Relaxed structures from a DFT study of Si on Al's site at the threading mixed (a+c) dislocation in AlN (P63mc)

They can include metastable forms and reference structures, such as a clean host or a free molecule. Learned potentials proposed many of the starting structures, and made any amorphous part.

The defect in the dipole's cell (Al335N336Si, charge +1), relaxed in r2SCAN:
672
Lattice="18.421 -18.8895 1.8583 18.7425 18.8895 -2.6399 0 0 9.9566" pbc="T T T"
N 22.889 11.659 -1.555
N 16.704 11.744 -1.481
Al 27.481 7.247 -1.411
N 19.825 11.701 -1.437
N 15.292 14.503 -1.38
Al 25.933 9.863 -1.272
N 18.454 14.423 -1.262
N 21.545 14.38 -1.293
Al 24.43 7.214 -1.082
Al 13.5 9.941 -1.149
Al 26.065 4.584 -1.045
Al 15.113 7.203 -1.001
Al 22.87 9.877 -1.007
Al 24.455 12.526 -1.027
N 20.373 17.1 -0.988
N 17.289 17.155 -0.983
Al 18.259 7.215 -0.889
Al 21.365 7.205 -0.915
Al 16.654 9.921 -0.948
Al 19.783 9.898 -0.9
Al 15.137 12.654 -0.944
Al 27.885 2.021 -0.768
Al 16.837 4.514 -0.799
Al 19.959 4.519 -0.77
Al 23.036 4.522 -0.843
Al 18.294 12.602 -0.807
Al 21.399 12.573 -0.833
Al 34.475 0.982 -0.652
Al 24.843 1.849 -0.671
Al 31.377 1.266 -0.647
Al 18.683 1.818 -0.577
Al 21.769 1.818 -0.599
Al 16.941 15.332 -0.618
Al 20.056 15.285 -0.59
Al 29.58 -0.513 -0.534
Al 23.591 -0.882 -0.375
Al 26.662 -0.81 -0.384
Al 18.89 18.008 -0.287
N 31.815 4.673 -0.205
Al 25.461 -3.569 -0.098
Al 9.437 0.453 -0.078
Al 33.416 3.681 -0.058
N 30.393 -4.285 -0.009
Al 6.544 0.776 0.048
N 7.092 4.414 -0.016
Al 28.65 -3.472 0.126
Al 3.484 0.866 0.054
Al 27.194 -6.25 0.196
Al 13.181 -3.681 0.236
N 29.018 4.668 0.33
N 8.839 7.101 0.307
Al 5.427 3.537 0.385
N 10.376 4.269 0.481
N 27.433 7.259 0.473
N 10.411 9.919 0.465
Al 30.36 -6.133 0.555
N 8.716 -4.665 0.63
Al 8.619 3.434 0.6
N 25.895 9.885 0.613
Al 11.77 -6.369 0.713
Al 7.198 6.207 0.703
N 11.969 7.116 0.656
N 7.17 -7.273 0.787
Si 30.521 4.128 0.781
N 26.071 4.565 0.839
N 24.416 7.213 0.806
N 13.523 9.946 0.768
N 32.627 -1.599 0.886
Al 29.009 6.474 0.911
N 15.129 7.192 0.912
N 22.848 9.89 0.886
N 24.407 12.562 0.861
Al 10.257 -9.013 0.981
Al 10.271 -3.87 0.999
N 13.682 4.409 0.965
Al 10.366 6.123 1.045
N 18.271 7.209 1.015
N 21.367 7.202 0.981
Al 27.465 9.025 1.045
N 16.664 9.926 0.96
N 19.777 9.907 1
N 15.154 12.674 0.966
Al 32.218 -3.423 1.081
N 27.945 1.96 1.117
N 16.859 4.494 1.109
N 19.98 4.505 1.13
N 23.053 4.509 1.051
N 18.281 12.623 1.096
N 21.367 12.599 1.063
Al 8.742 -6.41 1.201
N 5.813 -4.574 1.158
N 24.88 1.827 1.229
Al 11.941 8.972 1.2
N 29.555 -0.567 1.34
N 34.489 1.033 1.251
N 31.426 1.338 1.252
N 12.502 1.608 1.328
N 15.61 1.76 1.315
N 18.708 1.799 1.326
N 21.798 1.802 1.302
Al 25.976 6.354 1.316
N 20.006 15.321 1.311
N 16.9 15.36 1.288
Al 27.6 3.729 1.417
Al 13.559 6.256 1.419
Al 24.403 8.991 1.369
Al 13.52 11.781 1.362
N 7.786 -1.968 1.492
N 20.532 -0.908 1.537
N 23.615 -0.899 1.524
N 26.674 -0.838 1.512
Al 12.164 3.437 1.541
Al 22.925 6.309 1.544
Al 15.078 9.021 1.459
Al 21.328 8.992 1.549
Al 22.903 11.656 1.534
N 4.713 -1.836 1.595
N 11.314 -1.338 1.629
N 14.354 -0.999 1.635
N 17.445 -0.92 1.571
Al 34.251 -0.807 1.589
Al 24.614 3.635 1.643
Al 16.716 6.314 1.596
Al 19.839 6.312 1.633
Al 18.22 9.014 1.578
Al 16.69 11.727 1.588
Al 19.822 11.69 1.642
N 18.84 18.052 1.611
N 22.315 -14.388 1.71
N 19.192 -14.338 1.727
Al 7.376 -3.749 1.722
N 22.354 -3.618 1.742
Al 31.32 -0.545 1.749
Al 15.325 3.581 1.718
Al 15.258 14.455 1.682
N 19.252 -3.615 1.76
N 25.487 -3.593 1.81
N 9.411 0.485 1.786
Al 18.454 3.613 1.776
Al 21.552 3.611 1.753
N 33.411 3.773 1.793
Al 18.432 14.394 1.812
Al 21.531 14.358 1.79
Al 18.826 -17.98 1.936
N 16.118 -14.269 1.896
N 20.932 -11.686 1.876
N 24.081 -11.736 1.934
N 22.554 -9.019 1.941
N 20.947 -6.317 1.883
N 24.073 -6.321 1.924
N 16.18 -3.635 1.868
N 6.552 0.817 1.938
Al 23.376 0.917 1.942
Al 26.47 0.988 1.881
Al 29.565 1.303 1.862
N 17.836 -11.645 1.981
N 19.435 -8.991 1.966
N 17.85 -6.307 1.968
Al 4.382 -3.644 1.97
N 28.668 -3.481 2.023
Al 14.13 0.832 2.01
N 3.502 0.896 1.952
Al 17.201 0.897 1.992
Al 20.287 0.906 1.977
Al 33.033 1.981 2.03
N 16.351 -8.977 2.14
N 25.699 -9.027 2.064
N 27.222 -6.262 2.106
N 13.155 -3.761 2.104
Al 17.271 17.117 2.09
Al 20.35 17.072 2.088
Al 20.725 -15.298 2.21
N 14.785 -6.341 2.191
Al 19.024 -1.802 2.213
Al 22.108 -1.801 2.19
Al 25.198 -1.766 2.202
Al 28.285 -1.647 2.204
Al 11.172 0.521 2.173
Al 17.653 -15.259 2.293
N 14.778 -11.604 2.262
Al 15.951 -1.824 2.285
Al 9.477 -1.477 2.327
Al 6.333 -1.018 2.271
Al 3.23 -0.926 2.324
N 5.449 3.572 2.292
Al 22.476 -12.618 2.426
Al 20.823 -4.506 2.384
Al 23.943 -4.499 2.409
Al 12.898 -1.97 2.394
N 30.478 3.827 2.394
Al 19.378 -12.581 2.456
Al 20.99 -9.901 2.518
N 13.277 -8.972 2.461
Al 19.413 -7.197 2.531
Al 22.514 -7.211 2.502
N 30.41 -6.133 2.477
Al 17.748 -4.503 2.459
N 8.631 3.436 2.489
Al 17.91 -9.875 2.628
Al 24.11 -9.93 2.561
Al 25.653 -7.197 2.609
N 11.72 -6.346 2.592
Al 27.119 -4.419 2.56
Al 8.186 1.593 2.644
Al 5.104 1.742 2.65
N 7.226 6.226 2.612
Al 16.329 -12.534 2.656
N 11.735 -11.59 2.688
Al 16.354 -7.196 2.7
Al 14.723 -4.548 2.657
Al 2.021 1.8 2.652
Al 27.251 -9.947 2.756
N 10.145 -3.667 2.771
Al 32.056 4.636 2.828
N 28.979 6.366 2.78
Al 14.855 -9.84 2.893
N 10.208 -8.996 2.864
Al 28.803 -7.121 2.87
N 27.43 8.981 2.928
Al 13.303 -7.201 3.018
N 32.165 -3.43 2.964
Al 7.099 4.375 3.047
N 10.421 6.125 2.968
Al 13.321 -12.417 3.081
N 8.688 -6.364 3.081
Al 11.705 -4.553 3.105
Al 30.433 -4.303 3.075
N 11.976 8.962 3.117
N 25.939 6.315 3.2
Al 11.796 -9.831 3.279
N 27.558 3.689 3.268
N 13.587 6.242 3.33
N 24.373 8.969 3.258
N 13.545 11.793 3.28
N 12.145 3.447 3.433
N 22.894 6.282 3.438
Al 8.811 7.088 3.367
N 15.095 9.02 3.37
N 21.313 8.985 3.445
N 22.889 11.659 3.423
Al 10.263 -7.24 3.454
N 34.209 -0.765 3.482
N 24.568 3.596 3.535
Al 29.112 4.638 3.482
N 16.713 6.3 3.502
N 19.819 6.295 3.533
N 18.219 9.013 3.481
Al 10.384 9.912 3.527
N 16.703 11.747 3.497
N 19.825 11.702 3.542
N 7.277 -3.666 3.588
N 31.284 -0.54 3.623
N 15.304 3.56 3.624
Al 10.425 4.297 3.567
Al 27.489 7.243 3.582
N 15.287 14.514 3.599
Al 8.832 -4.623 3.748
N 18.423 3.587 3.68
N 21.512 3.58 3.652
Al 11.951 7.125 3.716
Al 25.935 9.861 3.708
N 18.453 14.426 3.717
N 21.545 14.38 3.686
N 18.841 -17.948 3.837
N 23.334 0.881 3.844
N 26.439 0.959 3.782
N 29.549 1.355 3.762
Al 13.5 9.942 3.829
Al 7.214 -7.251 3.886
N 4.315 -3.599 3.862
N 14.103 0.797 3.905
N 17.167 0.863 3.892
N 20.246 0.872 3.879
N 33.015 2.047 3.906
Al 26.075 4.586 3.94
Al 24.433 7.214 3.898
Al 32.627 -1.666 3.966
N 11.153 0.551 4.048
Al 13.659 4.452 4.025
Al 15.113 7.203 3.978
Al 16.653 9.923 4.031
Al 22.871 9.877 3.972
Al 24.455 12.525 3.951
Al 15.135 12.659 4.035
N 20.372 17.101 3.99
N 17.285 17.162 3.995
N 20.744 -15.271 4.112
N 18.983 -1.836 4.112
N 22.072 -1.833 4.091
N 25.169 -1.799 4.104
N 28.253 -1.681 4.096
Al 23.04 4.522 4.136
Al 18.26 7.215 4.09
Al 21.366 7.205 4.064
Al 19.783 9.899 4.079
Al 21.399 12.573 4.145
N 17.669 -15.228 4.186
N 15.91 -1.864 4.181
N 9.422 -1.38 4.229
N 6.274 -0.966 4.174
N 3.173 -0.879 4.225
Al 27.9 2.03 4.204
Al 16.838 4.514 4.18
Al 19.961 4.519 4.208
Al 18.293 12.604 4.172
N 22.487 -12.595 4.329
Al 5.825 -4.595 4.255
N 20.794 -4.528 4.284
N 23.929 -4.519 4.316
N 12.88 -2.025 4.274
Al 34.479 0.976 4.325
Al 31.401 1.233 4.284
Al 24.849 1.851 4.308
N 19.375 -12.562 4.352
N 20.982 -9.894 4.417
N 19.387 -7.207 4.428
N 22.505 -7.217 4.406
N 17.705 -4.533 4.353
Al 29.57 -0.489 4.447
Al 12.503 1.674 4.398
Al 15.593 1.791 4.389
Al 18.684 1.818 4.401
Al 21.771 1.819 4.379
Al 16.941 15.337 4.362
Al 20.056 15.286 4.389
N 16.309 -12.513 4.541
N 17.885 -9.871 4.52
N 24.12 -9.924 4.469
N 25.664 -7.206 4.522
N 14.661 -4.587 4.542
N 27.121 -4.445 4.476
N 8.134 1.655 4.536
N 5.059 1.788 4.55
Al 17.363 -17.042 4.567
N 16.308 -7.213 4.589
Al 7.733 -2.042 4.59
Al 17.427 -0.895 4.649
Al 20.509 -0.891 4.614
Al 23.591 -0.88 4.603
Al 26.659 -0.804 4.596
N 1.971 1.843 4.552
N 27.279 -9.955 4.673
Al 4.683 -1.868 4.672
Al 11.287 -1.214 4.723
Al 14.34 -0.954 4.711
N 31.856 4.644 4.678
Al 18.889 18.01 4.692
Al 19.249 -14.373 4.809
Al 22.344 -14.417 4.784
N 14.812 -9.856 4.779
N 28.837 -7.135 4.789
Al 19.238 -3.596 4.839
Al 22.333 -3.601 4.816
N 13.279 -12.48 4.943
N 13.244 -7.235 4.902
Al 25.461 -3.567 4.88
Al 9.437 0.453 4.901
Al 33.419 3.686 4.897
Al 16.236 -14.312 4.987
Al 20.953 -11.698 4.955
Al 24.079 -11.748 5.003
Al 19.45 -8.986 5.048
Al 22.551 -9.016 5.016
Al 20.94 -6.303 4.961
Al 24.055 -6.306 4.997
N 11.621 -4.634 4.974
N 30.393 -4.282 4.967
Al 16.179 -3.607 4.953
Al 6.544 0.777 5.026
Al 3.485 0.866 5.032
N 7.093 4.415 4.962
Al 17.883 -11.656 5.068
Al 25.68 -9.027 5.131
Al 17.857 -6.292 5.052
Al 28.652 -3.47 5.102
N 11.749 -9.876 5.159
Al 16.383 -8.969 5.232
Al 27.195 -6.248 5.174
Al 13.181 -3.682 5.215
N 10.207 -7.279 5.333
Al 14.806 -6.317 5.286
N 29.027 4.609 5.338
N 8.839 7.101 5.285
Al 14.855 -11.612 5.37
Al 5.428 3.536 5.364
N 10.411 9.92 5.443
Al 30.361 -6.13 5.533
N 10.376 4.269 5.459
N 27.455 7.238 5.459
Al 13.321 -8.977 5.556
N 8.716 -4.665 5.609
Al 8.619 3.434 5.578
N 11.969 7.117 5.635
N 25.902 9.877 5.592
Al 11.77 -6.369 5.692
Al 7.198 6.207 5.681
N 13.523 9.947 5.746
Al 11.808 -11.611 5.795
N 7.171 -7.275 5.767
Al 30.584 3.774 5.758
N 26.066 4.556 5.82
N 24.42 7.21 5.784
N 24.409 12.559 5.839
N 32.622 -1.577 5.874
N 13.682 4.409 5.943
Al 29.033 6.386 5.88
N 15.129 7.192 5.89
N 16.664 9.927 5.938
N 22.851 9.889 5.864
N 15.153 12.676 5.944
Al 10.259 -9.014 5.963
Al 10.272 -3.871 5.978
N 23.052 4.507 6.029
Al 10.366 6.123 6.023
N 18.271 7.209 5.994
N 21.368 7.201 5.96
Al 27.476 9.006 6.021
N 19.778 9.907 5.978
N 21.368 12.598 6.042
N 5.813 -4.574 6.137
Al 32.215 -3.411 6.067
N 27.939 1.947 6.094
N 16.859 4.494 6.088
N 19.98 4.505 6.109
N 18.281 12.624 6.075
Al 8.743 -6.411 6.18
N 34.467 1.044 6.236
N 31.376 1.45 6.178
N 24.876 1.823 6.208
Al 11.941 8.972 6.178
N 29.553 -0.536 6.321
N 12.502 1.608 6.306
N 15.61 1.76 6.293
N 18.708 1.799 6.304
N 21.797 1.801 6.28
Al 25.984 6.347 6.29
Al 24.407 8.988 6.347
Al 13.52 11.782 6.34
N 20.006 15.322 6.29
N 16.901 15.364 6.266
Al 27.623 3.733 6.376
Al 13.559 6.256 6.397
Al 15.078 9.022 6.437
N 17.311 -16.997 6.466
N 7.785 -1.968 6.47
N 17.444 -0.921 6.55
N 20.532 -0.909 6.516
N 23.614 -0.901 6.503
N 26.672 -0.839 6.491
Al 12.164 3.437 6.519
Al 22.928 6.307 6.521
Al 21.329 8.992 6.527
Al 22.905 11.655 6.511
N 4.712 -1.835 6.573
N 11.314 -1.338 6.607
N 14.353 -0.999 6.614
Al 34.251 -0.799 6.575
Al 24.614 3.631 6.622
Al 16.716 6.314 6.574
Al 19.839 6.312 6.611
Al 18.22 9.014 6.556
Al 16.69 11.727 6.566
Al 19.823 11.69 6.62
N 18.841 18.054 6.59
N 22.317 -14.388 6.688
N 19.198 -14.34 6.706
Al 7.376 -3.749 6.7
N 19.252 -3.616 6.739
N 22.354 -3.619 6.72
Al 31.314 -0.511 6.719
Al 15.325 3.581 6.696
Al 21.551 3.611 6.731
Al 15.259 14.456 6.661
N 16.179 -3.636 6.847
N 25.487 -3.593 6.788
N 9.411 0.485 6.764
Al 18.454 3.613 6.754
N 33.378 3.791 6.768
Al 18.433 14.394 6.79
Al 21.532 14.358 6.769
Al 18.828 -17.983 6.914
N 16.143 -14.274 6.872
N 20.932 -11.686 6.855
N 24.081 -11.736 6.912
N 19.434 -8.992 6.944
N 22.554 -9.019 6.919
N 17.848 -6.309 6.947
N 20.946 -6.317 6.862
N 24.073 -6.321 6.903
Al 4.382 -3.644 6.949
N 6.552 0.817 6.916
N 3.499 0.896 6.931
Al 23.374 0.915 6.921
Al 26.466 0.987 6.86
Al 29.542 1.328 6.897
N 17.835 -11.646 6.959
N 25.699 -9.026 7.042
N 28.67 -3.476 6.997
Al 14.13 0.832 6.988
Al 17.201 0.896 6.971
Al 20.286 0.905 6.956
Al 33.015 2.008 7.019
N 16.346 -8.982 7.121
N 27.223 -6.261 7.084
N 13.155 -3.762 7.082
Al 17.273 17.12 7.072
Al 20.35 17.072 7.067
Al 20.729 -15.299 7.189
N 14.783 -6.343 7.17
Al 19.023 -1.803 7.191
Al 22.108 -1.802 7.168
Al 25.198 -1.768 7.182
Al 28.288 -1.641 7.178
Al 6.332 -1.018 7.25
Al 11.172 0.521 7.151
Al 17.662 -15.264 7.276
N 14.769 -11.618 7.252
Al 15.95 -1.825 7.263
Al 9.476 -1.477 7.305
Al 3.229 -0.925 7.303
N 5.447 3.572 7.271
Al 19.378 -12.582 7.434
Al 22.477 -12.618 7.405
N 13.273 -8.978 7.439
Al 17.747 -4.505 7.437
Al 20.822 -4.507 7.362
Al 23.943 -4.499 7.387
Al 12.898 -1.97 7.373
Al 20.989 -9.902 7.496
Al 24.11 -9.93 7.539
Al 19.412 -7.198 7.51
Al 22.514 -7.211 7.48
N 30.41 -6.132 7.455
Al 27.12 -4.416 7.537
N 8.631 3.436 7.467
N 30.443 3.728 7.537
Al 16.328 -12.539 7.636
Al 17.908 -9.877 7.606
Al 25.653 -7.196 7.587
N 11.72 -6.348 7.571
Al 14.723 -4.55 7.636
Al 8.186 1.593 7.623
Al 5.103 1.742 7.628
Al 2.018 1.8 7.631
N 7.225 6.226 7.59
N 11.741 -11.608 7.671
Al 27.251 -9.947 7.734
Al 16.351 -7.2 7.679
N 10.145 -3.669 7.75
N 10.213 -9.002 7.843
Al 28.803 -7.12 7.848
Al 31.973 4.613 7.814
N 28.965 6.372 7.763
Al 14.846 -9.855 7.873
N 32.165 -3.424 7.947
N 10.421 6.125 7.946
N 27.427 8.985 7.905
Al 13.3 -12.509 8.042
Al 13.302 -7.207 7.996
Al 7.098 4.375 8.025
N 8.69 -6.367 8.059
Al 11.705 -4.556 8.084
Al 30.433 -4.303 8.055
N 11.976 8.961 8.095
N 25.933 6.314 8.177
N 24.372 8.969 8.236
Al 11.796 -9.853 8.257
N 27.542 3.681 8.255
N 13.587 6.242 8.308
Al 8.811 7.088 8.345
N 15.095 9.019 8.348
N 13.545 11.791 8.257
Al 10.265 -7.247 8.431
N 12.145 3.447 8.412
Al 29.098 4.629 8.395
N 22.892 6.282 8.416
N 21.312 8.984 8.423
N 34.215 -0.757 8.465
N 24.559 3.593 8.515
Al 10.425 4.297 8.546
N 16.713 6.3 8.48
N 19.818 6.294 8.511
N 18.22 9.012 8.459
Al 10.384 9.911 8.505
N 7.278 -3.668 8.566
N 31.304 -0.506 8.585
N 15.304 3.56 8.603
N 21.508 3.58 8.631
Al 8.833 -4.625 8.725
N 18.422 3.587 8.658
Al 11.951 7.125 8.695
N 18.835 -17.945 8.816
N 4.316 -3.6 8.84
N 23.33 0.879 8.823
N 26.428 0.951 8.763
N 29.517 1.304 8.782
Al 7.218 -7.257 8.863
Al 32.627 -1.654 8.939
N 14.103 0.797 8.884
N 17.166 0.863 8.87
N 20.245 0.872 8.857
N 33.001 2.07 8.902
N 11.153 0.551 9.027
Al 13.658 4.452 9.004
N 20.739 -15.27 9.092
N 18.983 -1.837 9.09
N 22.072 -1.834 9.07
N 25.169 -1.803 9.084
N 28.254 -1.695 9.072
N 17.656 -15.226 9.171
Al 5.826 -4.597 9.233
N 15.91 -1.864 9.16
N 9.422 -1.381 9.207
N 6.275 -0.966 9.152
N 3.173 -0.879 9.203
N 19.373 -12.561 9.33
N 22.486 -12.595 9.307
N 17.705 -4.534 9.331
N 20.793 -4.529 9.263
N 23.928 -4.52 9.295
N 12.88 -2.024 9.252
N 20.982 -9.894 9.396
N 24.12 -9.924 9.447
N 19.386 -7.207 9.406
N 22.505 -7.218 9.384
Al 12.503 1.674 9.376
Al 15.592 1.791 9.367
Al 17.355 -17.039 9.547
N 16.306 -12.514 9.521
N 17.884 -9.872 9.498
N 25.663 -7.207 9.5
N 14.662 -4.587 9.52
N 27.122 -4.448 9.454
N 8.134 1.655 9.514
N 1.969 1.844 9.53
N 5.059 1.788 9.528
N 16.307 -7.214 9.568
Al 7.734 -2.043 9.568
Al 17.427 -0.895 9.627
Al 20.509 -0.891 9.593
N 27.278 -9.955 9.651
Al 4.684 -1.868 9.651
Al 11.287 -1.214 9.701
Al 14.34 -0.954 9.689
Al 19.242 -14.372 9.788
Al 22.342 -14.417 9.762
N 14.807 -9.86 9.759
N 28.837 -7.136 9.767
Al 19.238 -3.597 9.817
Al 22.333 -3.602 9.794
N 13.263 -12.507 9.934
Al 20.952 -11.698 9.933
N 13.244 -7.235 9.881
Al 20.94 -6.304 9.939
Al 16.179 -3.607 9.931
Al 16.211 -14.309 9.963
Al 17.88 -11.656 10.046
Al 24.078 -11.748 9.981
Al 19.449 -8.987 10.026
Al 22.55 -9.016 9.994
Al 17.856 -6.293 10.03
Al 24.055 -6.307 9.975
N 11.622 -4.634 9.953
N 11.748 -9.875 10.139
Al 25.68 -9.028 10.109
Al 16.38 -8.972 10.207
Al 14.84 -11.621 10.331
N 10.207 -7.278 10.311
Al 14.806 -6.317 10.264
Al 13.319 -8.977 10.532
Al 11.793 -11.613 10.757
N 17.308 -16.992 11.444
